Relaxed crystal structures

MnSnO4 (Cmmm), relaxed in HSE06:
{"group": "Cmmm", "cell": {"a": 6.413, "b": 6.516, "c": 3.036}, "sites": [["Mn", "2a", 0, 0, 0], ["Sn", "2c", 0.5, 0, 0.5], ["O", "4g", 0.293, 0, 0], ["O", "4j", 0, 0.1808, 0.5]]}

SrMnO3 (Pm-3m), relaxed in HSE06:
{"group": "Pm-3m", "cell": {"a": 3.78}, "sites": [["Sr", "1b", 0.5, 0.5, 0.5], ["Mn", "1a", 0, 0, 0], ["O", "3d", 0.5, 0, 0]]}

ZnMnO2 (I41/amd), relaxed in HSE06:
{"group": "I4_1/amd", "origin": 1, "cell": {"a": 4.375, "c": 8.64}, "sites": [["Mn", "4a", 0, 0, 0], ["Zn", "4b", 0, 0, 0.5], ["O", "8e", 0, 0, 0.2572]]}

MnU2O6 (Immm), relaxed in HSE06:
{"group": "Immm", "cell": {"a": 4.007, "b": 10.515, "c": 5.253}, "sites": [["Mn", "2a", 0, 0, 0], ["U", "4g", 0, 0.3325, 0], ["O", "4j", 0.5, 0, 0.2622], ["O", "8l", 0, 0.173, 0.2558]]}

BaMnO3 (Pm-3m), relaxed in HSE06:
{"group": "Pm-3m", "cell": {"a": 3.884}, "sites": [["Ba", "1b", 0.5, 0.5, 0.5], ["Mn", "1a", 0, 0, 0], ["O", "3d", 0.5, 0, 0]]}

ZnMnO2 (I-42d), relaxed in HSE06:
{"group": "I-42d", "cell": {"a": 4.674, "c": 9.19}, "sites": [["Mn", "4a", 0, 0, 0], ["Zn", "4b", 0, 0, 0.5], ["O", "8d", 0.2622, 0.25, 0.125]]}

SrMnO3 (C2221), relaxed in HSE06:
{"group": "C222_1", "cell": {"a": 5.441, "b": 9.416, "c": 9.045}, "sites": [["Sr", "4a", 0.0155, 0, 0], ["Sr", "4b", 0, 0.3356, 0.25], ["Mn", "8c", 0.0146, 0.333, 0.887], ["O", "4a", 0.5318, 0, 0], ["O", "4b", 0, 0.8178, 0.25], ["O", "8c", 0.2179, 0.2499, 0.4879], ["O", "8c", 0.2252, 0.4082, 0.739]]}

SrMnO3 (P63/mmc), relaxed in HSE06:
{"group": "P6_3/mmc", "cell": {"a": 5.409, "c": 13.344}, "sites": [["Sr", "2b", 0, 0, 0.25], ["Sr", "4f", "1/3", "2/3", 0.0882], ["Mn", "2a", 0, 0, 0], ["Mn", "4f", "1/3", "2/3", 0.8434], ["O", "6h", 0.5157, 0.0314, 0.25], ["O", "12k", 0.8353, 0.6706, 0.081]]}

SrMnO3 (R-3m), relaxed in HSE06:
{"group": "R-3m", "cell": {"a": 5.448, "c": 20.65}, "sites": [["Sr", "3a", 0, 0, 0], ["Sr", "6c", 0, 0, 0.221], ["Mn", "3b", 0, 0, 0.5], ["Mn", "6c", 0, 0, 0.382], ["O", "9e", 0.5, 0, 0], ["O", "18h", 0.1809, 0.8191, 0.1085]]}
